Relaxed structures: Fm-3m Al(111) on R-3m Sb2Te2Se(0001)

9 cells of Al(111) on 4 of Sb2Te2Se(0001), with [01-1] along [1-210]; the film is strained by −0.5% and −0.5% in the plane and +0.5% along its normal. The learned potential PET-MAD placed the film on the substrate, for up to three pairs of terminations. DFT then relaxed up to 6 Å on each side of the interface, with the rest of the substrate held and the rest of the film rigid, and the same atoms of each slab alone.

The strained slab of Fm-3m Al(111) alone (Al54), relaxed in r2SCAN+rVV10:
54
Lattice="8.3982 0 0 -4.1991 7.273 0 0 0 25.6" pbc="T T F"
Al -0.058 2.42 6.997
Al 2.741 2.42 6.997
Al 5.54 2.42 6.997
Al -1.458 4.844 6.997
Al 1.341 4.844 6.997
Al 4.141 4.844 6.997
Al -2.858 7.269 6.997
Al -0.058 7.269 6.997
Al 2.741 7.269 6.997
Al -0.048 0.799 9.347
Al 2.752 0.799 9.347
Al 5.551 0.799 9.347
Al -1.447 3.224 9.347
Al 1.352 3.224 9.347
Al 4.151 3.224 9.347
Al -2.847 5.648 9.347
Al -0.048 5.648 9.347
Al 2.752 5.648 9.347
Al 1.373 1.598 11.645
Al 4.172 1.598 11.645
Al 6.972 1.598 11.645
Al -0.027 4.023 11.645
Al 2.773 4.023 11.645
Al 5.572 4.023 11.645
Al -1.427 6.447 11.645
Al 1.373 6.447 11.645
Al 4.172 6.447 11.645
Al -0.027 2.406 13.954
Al 2.772 2.406 13.954
Al 5.572 2.406 13.954
Al -1.427 4.831 13.954
Al 1.373 4.831 13.954
Al 4.172 4.831 13.954
Al -2.826 7.255 13.954
Al -0.027 7.255 13.954
Al 2.772 7.255 13.954
Al -0.022 0.79 16.258
Al 2.777 0.79 16.258
Al 5.576 0.79 16.258
Al -1.422 3.214 16.258
Al 1.377 3.214 16.258
Al 4.176 3.214 16.258
Al -2.822 5.638 16.258
Al -0.022 5.638 16.258
Al 2.777 5.638 16.258
Al 1.38 1.592 18.583
Al 4.179 1.592 18.583
Al 6.979 1.592 18.583
Al -0.02 4.017 18.583
Al 2.78 4.017 18.583
Al 5.579 4.017 18.583
Al -1.419 6.441 18.583
Al 1.38 6.441 18.583
Al 4.179 6.441 18.583
